Relaxed structures from a DFT study of the reaction Al(CH3)3* → Al(CH3)2* + CH3* on Al-terminated θ-CuAl2(001) precovered with 1.6 dmap per nm²

They can include metastable forms and reference structures, such as a clean host or a free molecule. Learned potentials proposed many of the starting structures, and made any amorphous part.

A slab (Al80C15Cu30H36N3O3), relaxed in rev-vdW-DF2 with the first 60 atoms held:
167
Lattice="13.5152 0 0 0 13.5152 0 0 0 27.5" pbc="T T F"
Al 2.275 0.068 6
Al 5.474 0.428 6
Al 13.447 2.275 6
Al 3.131 2.635 6
Al 7.681 2.771 6
Al 10.88 3.131 6
Al 5.338 4.978 6
Al 8.537 5.338 6
Al 13.087 5.474 6
Al 2.771 5.834 6
Al 10.744 7.681 6
Al 0.428 8.041 6
Al 4.978 8.177 6
Al 8.177 8.537 6
Al 2.635 10.384 6
Al 5.834 10.744 6
Al 10.384 10.88 6
Al 0.068 11.24 6
Al 8.041 13.087 6
Al 11.24 13.447 6
Cu 0 0 7.218
Cu 9.461 1.352 7.218
Cu 5.406 2.703 7.218
Cu 1.352 4.055 7.218
Cu 10.812 5.406 7.218
Cu 6.758 6.758 7.218
Cu 2.703 8.109 7.218
Cu 12.164 9.461 7.218
Cu 8.109 10.812 7.218
Cu 4.055 12.164 7.218
Al 3.987 0.924 8.435
Al 7.186 1.284 8.435
Al 11.736 1.419 8.435
Al 1.419 1.779 8.435
Al 9.393 3.627 8.435
Al 12.591 3.987 8.435
Al 3.627 4.122 8.435
Al 6.826 4.482 8.435
Al 1.284 6.33 8.435
Al 4.482 6.69 8.435
Al 9.033 6.826 8.435
Al 12.232 7.186 8.435
Al 6.69 9.033 8.435
Al 9.889 9.393 8.435
Al 0.924 9.529 8.435
Al 4.122 9.889 8.435
Al 12.096 11.736 8.435
Al 1.779 12.096 8.435
Al 6.33 12.232 8.435
Al 9.529 12.591 8.435
Cu 0 0 9.653
Cu 9.461 1.352 9.653
Cu 5.406 2.703 9.653
Cu 1.352 4.055 9.653
Cu 10.812 5.406 9.653
Cu 6.758 6.758 9.653
Cu 2.703 8.109 9.653
Cu 12.164 9.461 9.653
Cu 8.109 10.812 9.653
Cu 4.055 12.164 9.653
Al 8.238 8.507 10.728
Al 2.553 10.412 10.716
Al 7.99 13.125 10.734
Al 2.287 0.112 10.768
Al 5.486 0.453 10.792
Al 13.425 2.294 10.786
Al 3.145 2.678 10.828
Al 7.688 2.771 10.801
Al 10.898 3.129 10.798
Al 5.311 4.953 10.779
Al 8.528 5.306 10.796
Al 13.086 5.472 10.806
Al 2.773 5.799 10.789
Al 10.754 7.677 10.815
Al 0.399 8.01 10.79
Al 5.002 8.229 10.793
Al 5.847 10.731 10.835
Al 10.407 10.885 10.817
Al 13.514 11.255 10.838
Al 11.251 13.42 10.8
Cu 9.51 1.344 12.11
Cu 10.8 5.404 12.102
Cu 6.724 6.708 12.125
Cu 2.726 8.056 12.119
Cu 8.108 10.808 12.13
Cu 4.117 12.128 12.111
Cu 5.364 2.729 12.163
Cu 1.393 4.053 12.163
Cu 12.15 9.495 12.183
Cu 13.464 13.451 12.168
Al 4.416 6.461 12.838
Al 9.632 12.562 12.854
Al 3.924 0.858 13.016
Al 11.816 1.587 13.021
Al 1.422 1.706 12.977
Al 6.973 4.406 13.025
Al 1.114 6.369 13.011
Al 6.779 8.957 13.001
Al 9.822 9.234 13.03
Al 1 9.538 12.989
Al 4.084 9.873 12.997
Al 1.838 12.035 13
Al 6.434 12.459 12.975
Al 9.455 3.596 13.136
Al 8.992 6.756 13.126
Al 12.159 7.194 13.149
Al 7.262 1.403 13.154
Al 12.613 4.075 13.159
Al 3.443 3.585 13.542
Al 12.525 11.561 13.526
O 3.965 5.313 14.239
O 10.808 12.135 14.23
O 5.444 9.425 14.287
H 6.288 11.101 15.181
H 4.3 7.698 15.478
C 5.791 10.158 15.496
H 3.786 10.979 15.53
H 8.596 13.115 15.531
C 10.675 12.495 15.618
H 11.039 0.021 15.741
H 4.861 1.669 15.671
N 3.407 3.197 15.74
C 4.089 5.559 15.65
H 2.623 7.155 15.745
N 12.916 11.479 15.744
H 1.182 12.606 15.7
H 13.219 0.073 15.768
H 2.492 1.298 15.792
H 5.537 3.301 15.758
H 7.69 9.139 15.77
H 1.119 10.251 15.796
H 1.364 2.675 15.923
H 5.15 5.404 15.932
H 13.082 9.371 15.875
H 8.841 11.392 15.939
C 3.676 6.971 16.015
C 4.73 2.657 16.132
H 2.142 4.814 16.142
C 9.234 12.41 16.088
C 0.178 12.673 16.147
C 2.348 2.293 16.234
C 0.104 10.267 16.218
C 4.499 10.495 16.245
C 3.194 4.537 16.326
C 6.759 9.336 16.328
H 11.127 10.508 16.252
H 5.805 12.815 16.347
C 11.566 11.514 16.356
H 6.313 8.367 16.602
H 4.036 9.555 16.581
H 4.068 13.168 16.558
C 4.964 12.722 17.05
H 3.806 7.13 17.099
H 4.797 2.571 17.233
H 0.264 12.72 17.249
H 9.17 12.666 17.158
H 2.391 2.227 17.338
H 7.004 9.882 17.25
H 0.16 10.268 17.323
H 3.37 4.517 17.419
N 4.735 11.332 17.416
H 11.637 11.761 17.432
H 5.198 13.31 17.95
H 2.676 11.61 17.957
C 3.641 11.233 18.37
H 3.499 10.185 18.672
H 3.877 11.824 19.267
